Relaxed crystal structures

SrBiSe2 (R-3m), relaxed in r2SCAN+rVV10:
{"group": "R-3m", "cell": {"a": 4.632, "c": 19.04}, "sites": [["Sr", "3a", 0, 0, 0], ["Bi", "3b", 0, 0, 0.5], ["Se", "6c", 0, 0, 0.2443]]}

SrBiSe2 (P4/mmm), relaxed in r2SCAN+rVV10:
{"group": "P4/mmm", "cell": {"a": 4.363, "c": 6.183}, "sites": [["Sr", "1a", 0, 0, 0], ["Bi", "1d", 0.5, 0.5, 0.5], ["Se", "1c", 0.5, 0.5, 0], ["Se", "1b", 0, 0, 0.5]]}

NaSrBi2Se4 (I-4m2), relaxed in r2SCAN+rVV10:
{"group": "I-4m2", "cell": {"a": 6.085, "c": 12.043}, "sites": [["Na", "2a", 0, 0, 0], ["Sr", "2c", 0, 0.5, 0.25], ["Bi", "2b", 0, 0, 0.5], ["Bi", "2d", 0, 0.5, 0.75], ["Se", "4e", 0, 0, 0.2551], ["Se", "4f", 0, 0.5, 0.9933]]}

Na3SrBi4OSe7 (P1), relaxed in r2SCAN+rVV10:
{"group": "P1", "cell": {"a": 5.985, "b": 11.882, "c": 7.374, "alpha": 65.44, "beta": 64.89, "gamma": 89.13}, "sites": [["O", "1a", 0.955, 0.2575, 0.93], ["Bi", "1a", 0.5808, 0.27, 0.9832], ["Bi", "1a", 0.2434, 0.3774, 0.5266], ["Bi", "1a", 0.512, 0.7535, 0.0324], ["Bi", "1a", 0.2499, 0.8793, 0.5293], ["Sr", "1a", 1.0142, 0.0381, 1.0076], ["Na", "1a", 1.0255, 0.5095, 1.0106], ["Na", "1a", 0.7714, 0.1378, 0.518], ["Na", "1a", 0.7624, 0.6374, 0.5203], ["Se", "1a", 0.507, 1.002, 0.0236], ["Se", "1a", 0.5176, 0.4984, 0.0327], ["Se", "1a", 1.0032, 0.7639, 1.0109], ["Se", "1a", 0.7773, 0.8877, 0.5256], ["Se", "1a", 0.7721, 0.3886, 0.508], ["Se", "1a", 0.2877, 0.1441, 0.4934], ["Se", "1a", 0.267, 0.641, 0.5121]]}

Ca2LaBi2OSe5 (P3m1), relaxed in r2SCAN+rVV10:
{"group": "P3m1", "cell": {"a": 4.083, "c": 19.959}, "sites": [["Se", "1a", 0, 0, 0], ["Bi", "1b", "1/3", "2/3", 0.0793], ["Se", "1c", "2/3", "1/3", 0.1948], ["Bi", "1a", 0, 0, 0.2825], ["Se", "1b", "1/3", "2/3", 0.3784], ["Ca", "1c", "2/3", "1/3", 0.4708], ["Se", "1a", 0, 0, 0.5527], ["Ca", "1b", "1/3", "2/3", 0.6448], ["Se", "1c", "2/3", "1/3", 0.7259], ["La", "1a", 0, 0, 0.8336], ["O", "1b", "1/3", "2/3", 0.8552]]}

PbLaBi4OSe8 (Cm), relaxed in r2SCAN+rVV10:
{"group": "Cm", "cell": {"a": 21.417, "b": 4.134, "c": 9.541, "beta": 100.65}, "sites": [["Se", "2a", 0, 0, 0], ["Se", "2a", 0.6691, 0, -0.0156], ["Se", "2a", 0.337, 0, -0.0359], ["Bi", "2a", 0.126, 0, 0.1524], ["Bi", "2a", 0.7942, 0, 0.1312], ["Pb", "2a", 0.4576, 0, 0.1691], ["Se", "2a", 0.2621, 0, 0.3378], ["Se", "2a", 0.9208, 0, 0.391], ["Se", "2a", 0.5898, 0, 0.3558], ["La", "2a", 0.3702, 0, 0.6142], ["Bi", "2a", 0.7198, 0, 0.5423], ["Bi", "2a", 0.0471, 0, 0.5584], ["O", "2a", 0.826, 0, 0.6359], ["Se", "2a", 0.5158, 0, 0.7326], ["Se", "2a", 0.1861, 0, 0.7117]]}

PbLaBi10OSe8 (Cm), relaxed in r2SCAN+rVV10:
{"group": "Cm", "cell": {"a": 21.802, "b": 4.187, "c": 14.561, "beta": 107.68}, "sites": [["Se", "2a", 0, 0, 0], ["Se", "2a", 0.6651, 0, 0.9997], ["Se", "2a", 0.3266, 0, 0.9897], ["Bi", "2a", 0.1275, 0, 0.1115], ["Bi", "2a", 0.7966, 0, 0.102], ["Pb", "2a", 0.464, 0, 0.1164], ["Se", "2a", 0.2731, 0, 0.2395], ["Se", "2a", 0.9399, 0, 0.271], ["Se", "2a", 0.6064, 0, 0.2497], ["La", "2a", 0.3988, 0, 0.4089], ["Bi", "2a", 0.7483, 0, 0.3781], ["Bi", "2a", 0.0714, 0, 0.3827], ["O", "2a", 0.8577, 0, 0.4338], ["Se", "2a", 0.5477, 0, 0.4997], ["Se", "2a", 0.2232, 0, 0.4937], ["Bi", "2a", 0.8465, 0, 0.7982], ["Bi", "2a", 0.1818, 0, 0.8062], ["Bi", "2a", 0.5145, 0, 0.819], ["Bi", "2a", 0.7078, 0, 0.6732], ["Bi", "2a", 0.0421, 0, 0.687], ["Bi", "2a", 0.3813, 0, 0.6736]]}

PbLa2Bi9O2Se7 (Cm), relaxed in r2SCAN:
{"group": "Cm", "cell": {"a": 21.713, "b": 4.152, "c": 14.524, "beta": 106.94}, "sites": [["Se", "2a", 0, 0, 0], ["Se", "2a", 0.6611, 0, 1.0137], ["Se", "2a", 0.3247, 0, 0.9991], ["Bi", "2a", 0.1248, 0, 0.1239], ["Bi", "2a", 0.7964, 0, 0.1152], ["Pb", "2a", 0.4635, 0, 0.1199], ["Se", "2a", 0.2688, 0, 0.2511], ["Se", "2a", 0.9295, 0, 0.2607], ["Se", "2a", 0.6024, 0, 0.2702], ["La", "2a", 0.4035, 0, 0.4106], ["Bi", "2a", 0.7493, 0, 0.3912], ["La", "2a", 0.0599, 0, 0.4094], ["O", "2a", 0.8589, 0, 0.4417], ["O", "2a", 0.5176, 0, 0.4422], ["Se", "2a", 0.2152, 0, 0.5045], ["Bi", "2a", 0.8453, 0, 0.8033], ["Bi", "2a", 0.1787, 0, 0.823], ["Bi", "2a", 0.5112, 0, 0.8138], ["Bi", "2a", 0.7047, 0, 0.6868], ["Bi", "2a", 0.0443, 0, 0.6824], ["Bi", "2a", 0.3767, 0, 0.6739]]}

La2Bi9SnO2Se7 (Cm), relaxed in r2SCAN+rVV10:
{"group": "Cm", "cell": {"a": 21.523, "b": 4.134, "c": 14.281, "beta": 107.3}, "sites": [["Se", "2a", 0, 0, 0.003], ["Se", "2a", 0.6631, 0, 0.0009], ["Se", "2a", 0.3359, 0, -0.0068], ["Sn", "2a", 0.1325, 0, 0.1179], ["Bi", "2a", 0.7977, 0, 0.1044], ["Bi", "2a", 0.4712, 0, 0.1217], ["Se", "2a", 0.2762, 0, 0.2441], ["Se", "2a", 0.9349, 0, 0.2531], ["Se", "2a", 0.6035, 0, 0.2677], ["La", "2a", 0.4083, 0, 0.4115], ["Bi", "2a", 0.7521, 0, 0.3821], ["La", "2a", 0.0667, 0, 0.4114], ["O", "2a", 0.8629, 0, 0.4378], ["O", "2a", 0.522, 0, 0.4422], ["Se", "2a", 0.2218, 0, 0.4997], ["Bi", "2a", 0.8486, 0, 0.7931], ["Bi", "2a", 0.1853, 0, 0.8212], ["Bi", "2a", 0.5143, 0, 0.8083], ["Bi", "2a", 0.7063, 0, 0.6784], ["Bi", "2a", 0.049, 0, 0.6795], ["Bi", "2a", 0.38, 0, 0.6615]]}

La2Bi9SnO2Se7 (Cm), relaxed in r2SCAN:
{"group": "Cm", "cell": {"a": 21.63, "b": 4.146, "c": 14.58, "beta": 105.28}, "sites": [["Se", "2a", 0, 0, 0.003], ["Se", "2a", 0.6613, 0, 0.0007], ["Se", "2a", 0.3357, 0, 0.9926], ["Bi", "2a", 0.1286, 0, 0.1153], ["Bi", "2a", 0.7959, 0, 0.1018], ["Bi", "2a", 0.4641, 0, 0.1144], ["Se", "2a", 0.2678, 0, 0.2344], ["Se", "2a", 0.9278, 0, 0.2447], ["Se", "2a", 0.5975, 0, 0.2589], ["La", "2a", 0.3969, 0, 0.3982], ["Bi", "2a", 0.7423, 0, 0.3768], ["La", "2a", 0.0556, 0, 0.4017], ["O", "2a", 0.8516, 0, 0.423], ["O", "2a", 0.5101, 0, 0.4269], ["Se", "2a", 0.2109, 0, 0.4894], ["Bi", "2a", 0.853, 0, 0.7792], ["Sn", "2a", 0.1851, 0, 0.8153], ["Bi", "2a", 0.5146, 0, 0.7806], ["Bi", "2a", 0.7123, 0, 0.6858], ["Bi", "2a", 0.0591, 0, 0.6648], ["Bi", "2a", 0.3819, 0, 0.6485]]}

PbYBi10OSe8 (Cm), relaxed in r2SCAN+rVV10:
{"group": "Cm", "cell": {"a": 21.655, "b": 4.112, "c": 14.769, "beta": 107.99}, "sites": [["Se", "2a", 0, 0, 0], ["Se", "2a", 0.6638, 0, 1.001], ["Se", "2a", 0.3262, 0, 0.9883], ["Bi", "2a", 0.1275, 0, 0.1134], ["Bi", "2a", 0.7968, 0, 0.1006], ["Pb", "2a", 0.4642, 0, 0.1152], ["Se", "2a", 0.2748, 0, 0.24], ["Se", "2a", 0.9383, 0, 0.2688], ["Se", "2a", 0.607, 0, 0.2533], ["Y", "2a", 0.3972, 0, 0.3931], ["Bi", "2a", 0.7527, 0, 0.3798], ["Bi", "2a", 0.0694, 0, 0.3829], ["O", "2a", 0.8634, 0, 0.4262], ["Se", "2a", 0.5372, 0, 0.4945], ["Se", "2a", 0.2248, 0, 0.494], ["Bi", "2a", 0.8445, 0, 0.7909], ["Bi", "2a", 0.1802, 0, 0.804], ["Bi", "2a", 0.5117, 0, 0.8172], ["Bi", "2a", 0.7042, 0, 0.6694], ["Bi", "2a", 0.0395, 0, 0.6848], ["Bi", "2a", 0.3798, 0, 0.6659]]}

NdBi11SbOSe7 (Cm), relaxed in r2SCAN:
{"group": "Cm", "cell": {"a": 21.941, "b": 4.198, "c": 14.952, "beta": 106.77}, "sites": [["Sb", "2a", 0.994, 0, 0.9869], ["Se", "2a", 0.6676, 0, 0.01], ["Se", "2a", 0.3289, 0, 0.9974], ["Bi", "2a", 0.1271, 0, 0.1161], ["Bi", "2a", 0.7962, 0, 0.1095], ["Bi", "2a", 0.4603, 0, 0.1043], ["Se", "2a", 0.2756, 0, 0.2409], ["Se", "2a", 0.9369, 0, 0.2748], ["Se", "2a", 0.5991, 0, 0.247], ["Nd", "2a", 0.3947, 0, 0.4021], ["Bi", "2a", 0.7481, 0, 0.3787], ["Bi", "2a", 0.0622, 0, 0.3764], ["O", "2a", 0.8539, 0, 0.4287], ["Se", "2a", 0.5385, 0, 0.493], ["Se", "2a", 0.2266, 0, 0.491], ["Bi", "2a", 0.8435, 0, 0.7897], ["Bi", "2a", 0.1843, 0, 0.8023], ["Bi", "2a", 0.5145, 0, 0.8108], ["Bi", "2a", 0.7068, 0, 0.6683], ["Bi", "2a", 0.0473, 0, 0.687], ["Bi", "2a", 0.3826, 0, 0.6727]]}

NdBi15SbOSe10 (Pm), relaxed in r2SCAN+rVV10:
{"group": "Pm", "cell": {"a": 14.505, "b": 4.201, "c": 14.704, "beta": 107.77}, "sites": [["Sb", "1a", 0.9858, 0, 0.9819], ["Se", "1b", 0.252, 0.5, -0.0002], ["Se", "1a", 0.5069, 0, 1.0051], ["Se", "1b", 0.7431, 0.5, 0.0175], ["Bi", "1a", 0.1928, 0, 0.1054], ["Bi", "1b", 0.4512, 0.5, 0.1117], ["Bi", "1a", 0.7023, 0, 0.1315], ["Bi", "1b", 0.9462, 0.5, 0.1079], ["Se", "1b", 0.1597, 0.5, 0.2451], ["Se", "1a", 0.4148, 0, 0.2438], ["Se", "1b", 0.6565, 0.5, 0.2689], ["Se", "1a", 0.9085, 0, 0.267], ["Bi", "1b", 0.3742, 0.5, 0.3758], ["Nd", "1a", 0.5979, 0, 0.4094], ["Bi", "1b", 0.8622, 0.5, 0.3925], ["Bi", "1a", 0.1163, 0, 0.3798], ["Se", "1a", 0.3304, 0, 0.4896], ["O", "1b", 0.5373, 0.5, 0.4339], ["Se", "1a", 0.8117, 0, 0.5043], ["Se", "1b", 0.0743, 0.5, 0.494], ["Bi", "1b", 0.3035, 0.5, 0.669], ["Bi", "1a", 0.5639, 0, 0.6584], ["Bi", "1b", 0.8086, 0.5, 0.6924], ["Bi", "1a", 0.0634, 0, 0.6815], ["Bi", "1a", 0.2725, 0, 0.805], ["Bi", "1b", 0.515, 0.5, 0.7826], ["Bi", "1a", 0.7583, 0, 0.8167], ["Bi", "1b", 0.0198, 0.5, 0.8088]]}
